Relaxed structures from a DFT study of an O vacancy in a stack of monoclinic HfO2(010) between W(110) electrodes

They can include metastable forms and reference structures, such as a clean host or a free molecule. Learned potentials proposed many of the starting structures, and made any amorphous part.

A periodic cell (Hf56O111W75, net moment 1 μB), relaxed in HSE06:
242
Lattice="10.59 0 0 -1.6816 10.0883 0 0.0803 -0.7164 30.0287" pbc="T T T"
W 5.808 4.904 0.017
W 5.603 2.263 0.111
W 8.569 5.556 0.133
W 0.822 6.172 0.08
W 3.382 6.885 0.124
W 6.173 7.56 0.051
W 3.262 4.244 0.187
W 4.165 0.477 2.197
W 6.89 1.154 2.165
W 9.602 1.832 2.167
W 1.711 2.487 2.209
W -0.729 4.507 2.213
W 7.412 6.543 2.231
W -0.474 7.21 2.247
W 4.952 8.567 2.204
W 7.682 9.23 2.197
W -0.207 9.899 2.192
W 4.427 3.172 2.252
W 7.149 3.852 2.251
W 1.963 5.174 2.269
W 4.723 5.862 2.292
W 2.243 7.888 2.256
W 8.134 0.152 4.42
W 0.247 0.829 4.44
W 2.957 1.491 4.447
W 8.386 2.835 4.43
W 6.197 7.556 4.443
W 8.901 8.221 4.445
W 3.729 9.571 4.441
W 5.679 2.162 4.455
W 0.5 3.501 4.468
W 3.211 4.178 4.5
W 5.933 4.857 4.458
W 8.65 5.523 4.472
W 0.761 6.214 4.478
W 3.47 6.881 4.479
W 1 8.901 4.457
W 6.899 1.156 6.641
W 4.183 0.494 6.671
W 9.632 1.805 6.661
W 4.445 3.173 6.708
W 7.18 3.842 6.708
W -0.685 4.534 6.699
W 1.973 5.172 6.719
W 4.725 5.877 6.672
W 7.447 6.533 6.679
W -0.474 7.183 6.721
W 2.261 7.883 6.694
W 4.984 8.583 6.655
W 7.667 9.214 6.656
W -0.199 9.892 6.679
W 1.725 2.506 6.753
W 8.43 2.859 8.731
W 3.271 4.236 8.848
W 3.428 6.893 8.757
W 6.194 7.526 8.809
W 3.763 9.606 8.833
W 8.114 0.145 8.947
W 0.128 0.761 8.853
W 3.025 1.501 8.947
W 5.959 4.877 8.875
W 0.925 8.94 8.87
W 5.683 2.102 8.957
W 0.733 6.233 8.952
W 8.9 8.185 8.961
W 0.556 3.509 9.092
W 8.631 5.456 9.095
O 2.324 3.058 10.269
O 0.119 1.885 10.524
O 2.653 0.138 10.63
O 4.549 4.801 10.564
O 5.696 7.42 10.785
O 3.716 9.083 10.818
O 8.077 -0.049 10.901
O 5.898 2.506 11.039
Hf 7.408 8.388 11.424
Hf 7.778 3.506 11.511
Hf 3.951 2.965 11.593
Hf 1.931 8.607 11.553
Hf 6.349 0.547 11.828
Hf 0.979 0.733 11.934
Hf 0.021 5.709 11.899
Hf 5.408 5.935 12.065
O 1.71 6.836 12.493
O 7.899 1.842 12.632
O 2.601 1.811 12.662
O 9.181 4.398 12.85
O 7.064 6.903 12.814
O 8.485 9.493 12.898
O 6.568 4.436 13.022
O 3.953 4.441 13.057
O 1.16 4.514 13.11
O 0.528 9.393 13.095
O 3.123 9.562 13.105
O 5.746 9.475 13.237
O 5.098 1.958 13.252
O -0.874 6.883 13.307
O 0.022 1.793 13.42
O 4.309 6.935 13.379
Hf 2.631 5.791 14.036
Hf 3.544 0.742 14.137
Hf 8.869 0.736 14.062
Hf 8.07 5.763 14.101
Hf 0.046 3.492 14.512
Hf -0.798 8.556 14.529
Hf 5.299 3.543 14.596
Hf 4.458 8.611 14.581
O 8.875 2.472 15.176
O 2.695 7.516 15.201
O 8.111 7.486 15.245
O 3.622 2.466 15.281
O 2.291 -0.14 15.614
O 10.254 -0.145 15.625
O 1.48 4.896 15.608
O 6.762 4.891 15.557
O 9.425 4.895 15.623
O 4.942 -0.126 15.715
O 7.617 -0.113 15.668
O 4.105 4.917 15.69
O 6.246 2.443 16.019
O 0.962 2.466 16.034
O 0.12 7.497 16.014
O 5.423 7.513 16.012
Hf 2.671 3.525 16.72
Hf 7.982 3.496 16.677
Hf 1.835 8.558 16.716
Hf 7.159 8.567 16.686
Hf 0.941 0.73 17.142
Hf 0.107 5.767 17.118
Hf 5.397 5.812 17.125
Hf 6.261 0.724 17.16
O 7.982 1.786 17.802
O 1.822 6.831 17.829
O 7.127 6.83 17.813
O 2.673 1.796 17.859
O 3.964 4.385 18.228
O 6.599 4.4 18.201
O 9.255 4.384 18.159
O 3.13 9.446 18.219
O 8.431 9.435 18.165
O 1.311 4.397 18.273
O 0.477 9.432 18.258
O 5.784 9.426 18.276
O 0.015 1.784 18.631
O -0.813 6.802 18.619
O 4.469 6.825 18.627
O 5.386 1.784 18.706
Hf 3.611 0.739 19.325
Hf 8.883 0.727 19.301
Hf 8.047 5.747 19.273
Hf 2.732 5.801 19.326
Hf 0.033 3.507 19.739
Hf 5.287 3.573 19.669
Hf -0.782 8.528 19.727
Hf 4.512 8.555 19.751
O 8.852 2.464 20.398
O 2.785 7.512 20.439
O 8.088 7.455 20.397
O 3.715 2.448 20.489
O 6.756 4.725 20.719
O 2.338 -0.159 20.766
O 7.603 -0.156 20.775
O 10.261 -0.176 20.83
O 1.478 4.903 20.788
O 4.98 -0.138 20.893
O 4.113 4.903 20.896
O 9.416 4.89 20.883
O 0.994 2.447 21.172
O 5.46 7.448 21.183
O 0.156 7.495 21.221
Hf 2.675 3.519 21.934
Hf 8.011 3.533 21.934
Hf 7.168 8.516 21.868
Hf 1.855 8.567 21.929
Hf 0.969 0.706 22.309
Hf 6.22 0.656 22.406
Hf 0.134 5.775 22.361
Hf 5.369 5.778 22.389
O 7.914 1.751 22.922
O 2.661 1.787 22.988
O 7.143 6.795 23.018
O 1.848 6.863 23.086
O 6.559 4.312 23.313
O 5.783 9.329 23.324
O 1.311 4.377 23.447
O 9.25 4.356 23.415
O 0.502 9.439 23.426
O 3.154 9.424 23.414
O 8.472 9.351 23.36
O 3.916 4.431 23.458
O 0.021 1.764 23.723
O 5.301 1.848 23.795
O -0.729 6.809 23.842
O 4.465 6.836 23.861
Hf 8.884 0.63 24.378
Hf 3.564 0.777 24.536
Hf 8.075 5.744 24.476
Hf 2.726 5.78 24.561
Hf -0.023 3.413 24.974
Hf 5.266 3.553 24.994
Hf -0.678 8.57 25.014
Hf 4.548 8.617 24.967
O 7.354 0.121 25.615
O 9.065 2.172 25.63
O 3.494 2.509 25.651
O 6.681 4.943 25.708
O 8.463 7.244 25.782
O 2.377 -0.169 25.919
O 1.325 4.914 25.934
O 4.927 -0.063 25.951
O 3.063 7.378 25.97
O 10.121 -0.379 26.069
O 9.259 4.655 26.178
O 3.958 4.912 26.226
O 5.811 7.588 26.323
O 0.855 2.384 26.508
O 0.465 7.54 26.459
O 6.152 2.636 26.575
Hf 2.46 3.568 27.111
Hf 1.96 8.857 27.182
Hf 6.423 0.725 27.416
Hf 9.931 1.213 27.427
Hf 7.487 4.038 27.372
Hf -0.152 5.896 27.425
Hf 7.501 8.075 27.369
Hf 4.514 6.543 27.534
O 8.248 -0.288 27.913
O 8.213 2.153 27.928
O 4.001 8.717 27.888
O 8.567 6.215 28.206
O 6.063 5.315 28.257
O 0.726 4.277 28.363
O 4.557 0.862 28.465
O 2.396 2.389 28.797
W 3.064 0.723 29.914
W 3.767 8.713 29.895
W 8.208 -0.589 29.952
W 0.364 0.013 29.989
W 8.423 2.219 29.957
W 0.579 2.744 29.959
W 9.004 7.465 30.001
W 1.077 8.167 30.021

A periodic cell (Hf56O111W75, net moment 1 μB), relaxed in HSE06:
242
Lattice="10.59 0 0 -1.6816 10.0883 0 0.0803 -0.7164 30.0287" pbc="T T T"
W 5.776 4.896 0.008
W 6.152 7.556 0.04
W 5.574 2.258 0.1
W 8.544 5.547 0.129
W 0.793 6.165 0.072
W 3.351 6.879 0.111
W 3.232 4.239 0.177
W 4.132 0.469 2.186
W 6.859 1.149 2.155
W 9.572 1.826 2.156
W 1.68 2.48 2.2
W 4.394 3.165 2.241
W 7.117 3.846 2.241
W 9.83 4.499 2.209
W 7.38 6.536 2.223
W -0.505 7.204 2.238
W 2.21 7.882 2.244
W 4.92 8.56 2.191
W 7.651 9.223 2.188
W -0.239 9.892 2.179
W 1.93 5.169 2.258
W 4.691 5.857 2.278
W 8.102 0.144 4.405
W 0.213 0.822 4.432
W 2.919 1.486 4.436
W 5.644 2.154 4.439
W 8.352 2.828 4.419
W 5.899 4.851 4.444
W 6.163 7.551 4.431
W 8.867 8.216 4.436
W 0.965 8.895 4.447
W 3.695 9.566 4.426
W 0.464 3.495 4.457
W 3.177 4.171 4.488
W 8.615 5.521 4.462
W 0.724 6.204 4.47
W 3.434 6.874 4.463
W 6.86 1.154 6.625
W 9.596 1.802 6.65
W 4.955 8.574 6.636
W 4.147 0.485 6.657
W 1.687 2.498 6.745
W 4.403 3.172 6.687
W 7.143 3.844 6.685
W -0.719 4.529 6.691
W 1.932 5.163 6.706
W 4.69 5.871 6.654
W 7.41 6.53 6.678
W -0.513 7.18 6.713
W 2.217 7.878 6.67
W 7.628 9.207 6.653
W -0.24 9.886 6.677
W 8.386 2.866 8.712
W 3.395 6.886 8.718
W 3.238 4.23 8.842
W 6.124 7.526 8.835
W 3.709 9.576 8.796
W 8.072 0.161 8.923
W 0.08 0.76 8.851
W 2.983 1.498 8.916
W 5.668 2.128 8.899
W 5.918 4.875 8.862
W 0.896 8.932 8.871
W 0.686 6.223 8.95
W 8.848 8.191 8.955
W 0.514 3.5 9.094
W 8.594 5.467 9.08
O 2.313 3.041 10.269
O 0.102 1.883 10.539
O 2.631 0.138 10.618
O 4.523 4.782 10.566
O 5.605 7.505 10.831
O 3.647 9.396 10.817
O 8.003 0.019 10.888
O 5.885 2.402 11.018
Hf 7.349 8.459 11.42
Hf 7.791 3.49 11.503
Hf 1.947 8.642 11.545
Hf 3.96 2.951 11.571
Hf 0.991 0.739 11.927
Hf 0.074 5.725 11.898
Hf 6.359 0.562 12.016
Hf 5.43 5.93 12.027
O 1.774 6.849 12.49
O 2.642 1.794 12.662
O 7.927 1.862 12.695
O 7.113 6.888 12.749
O 9.204 4.408 12.817
O 8.504 9.506 12.89
O 6.586 4.426 13.002
O 3.98 4.424 13.055
O 1.193 4.523 13.11
O 0.558 9.389 13.09
O 3.16 9.519 13.171
O 5.137 1.938 13.285
O -0.828 6.879 13.318
O 5.808 9.451 13.278
O 0.065 1.799 13.439
O 4.375 6.909 13.412
Hf 2.672 5.79 14.037
Hf 8.926 0.742 14.101
Hf 8.093 5.771 14.075
Hf 3.567 0.739 14.16
Hf 0.08 3.506 14.521
Hf -0.77 8.552 14.525
Hf 5.326 3.557 14.598
Hf 4.487 8.582 14.62
O 8.925 2.475 15.204
O 2.73 7.501 15.226
O 8.12 7.497 15.221
O 3.647 2.467 15.287
O 6.789 4.895 15.546
O 2.317 -0.14 15.618
O 10.287 -0.145 15.633
O 1.508 4.898 15.61
O 9.449 4.906 15.615
O 4.968 -0.132 15.74
O 7.647 -0.112 15.689
O 4.133 4.915 15.699
O 6.275 2.447 16.02
O 0.993 2.47 16.039
O 0.14 7.503 16.018
O 5.453 7.508 16.043
Hf 2.697 3.528 16.727
Hf 8.005 3.505 16.679
Hf 1.858 8.56 16.731
Hf 7.189 8.564 16.697
Hf 0.129 5.77 17.12
Hf 5.422 5.805 17.141
Hf 0.966 0.736 17.152
Hf 6.287 0.731 17.172
O 8.003 1.795 17.811
O 1.841 6.833 17.836
O 7.16 6.825 17.815
O 2.697 1.798 17.865
O 3.987 4.386 18.236
O 6.623 4.399 18.207
O 9.28 4.389 18.157
O 3.152 9.446 18.233
O 8.455 9.439 18.169
O 1.334 4.4 18.275
O 0.5 9.435 18.262
O 5.809 9.428 18.285
O 0.035 1.788 18.634
O -0.79 6.806 18.622
O 4.493 6.825 18.635
O 5.405 1.789 18.713
Hf 3.633 0.742 19.335
Hf 8.902 0.732 19.309
Hf 8.073 5.747 19.281
Hf 2.753 5.805 19.335
Hf 0.053 3.512 19.742
Hf 5.306 3.576 19.679
Hf -0.764 8.532 19.731
Hf 4.531 8.559 19.758
O 8.871 2.47 20.401
O 2.802 7.516 20.445
O 8.106 7.458 20.4
O 3.734 2.452 20.497
O 6.773 4.732 20.723
O 2.353 -0.156 20.769
O 7.619 -0.151 20.778
O 10.276 -0.172 20.831
O 1.492 4.908 20.791
O 4.996 -0.133 20.897
O 4.129 4.907 20.899
O 9.432 4.895 20.882
O 1.011 2.451 21.171
O 0.17 7.5 21.224
O 5.477 7.451 21.187
Hf 2.688 3.525 21.938
Hf 8.022 3.537 21.937
Hf 7.181 8.519 21.871
Hf 1.867 8.572 21.935
Hf 0.98 0.711 22.311
Hf 6.228 0.665 22.411
Hf 0.143 5.783 22.366
Hf 5.381 5.785 22.397
O 7.921 1.758 22.922
O 2.667 1.794 22.99
O 7.152 6.803 23.029
O 1.854 6.869 23.089
O 6.57 4.318 23.316
O 5.792 9.334 23.323
O 1.318 4.381 23.446
O 9.259 4.365 23.412
O 0.512 9.444 23.428
O 3.162 9.431 23.415
O 8.483 9.354 23.36
O 3.923 4.439 23.459
O 0.024 1.769 23.716
O 5.306 1.857 23.795
O -0.725 6.818 23.844
O 4.47 6.843 23.859
Hf 8.891 0.63 24.377
Hf 3.569 0.787 24.539
Hf 8.086 5.748 24.485
Hf 2.731 5.787 24.565
Hf -0.018 3.417 24.969
Hf 5.268 3.563 24.998
Hf -0.67 8.578 25.021
Hf 4.552 8.624 24.966
O 7.355 0.131 25.612
O 9.07 2.174 25.625
O 3.492 2.52 25.651
O 6.68 4.958 25.711
O 8.494 7.234 25.814
O 2.377 -0.154 25.919
O 4.931 -0.053 25.946
O 1.323 4.922 25.932
O 3.067 7.388 25.965
O 10.118 -0.376 26.063
O 9.26 4.653 26.16
O 3.956 4.921 26.222
O 5.815 7.591 26.315
O 0.854 2.388 26.503
O 0.48 7.551 26.452
O 6.149 2.646 26.574
Hf 2.452 3.578 27.112
Hf 1.963 8.874 27.184
Hf 6.417 0.735 27.411
Hf 9.924 1.222 27.415
Hf 7.487 4.054 27.375
Hf -0.168 5.913 27.412
Hf 7.495 8.076 27.376
Hf 4.509 6.554 27.528
O 8.241 -0.287 27.907
O 8.204 2.158 27.918
O 3.999 8.724 27.883
O 8.54 6.141 28.208
O 6.037 5.303 28.256
O 4.528 0.851 28.448
O 0.693 4.283 28.351
O 2.364 2.386 28.789
W 8.186 -0.592 29.948
W 3.037 0.719 29.903
W 8.395 2.212 29.948
W 3.742 8.706 29.89
W 0.341 0.001 29.979
W 0.552 2.736 29.952
W 8.976 7.453 29.989
W 1.049 8.162 30.003
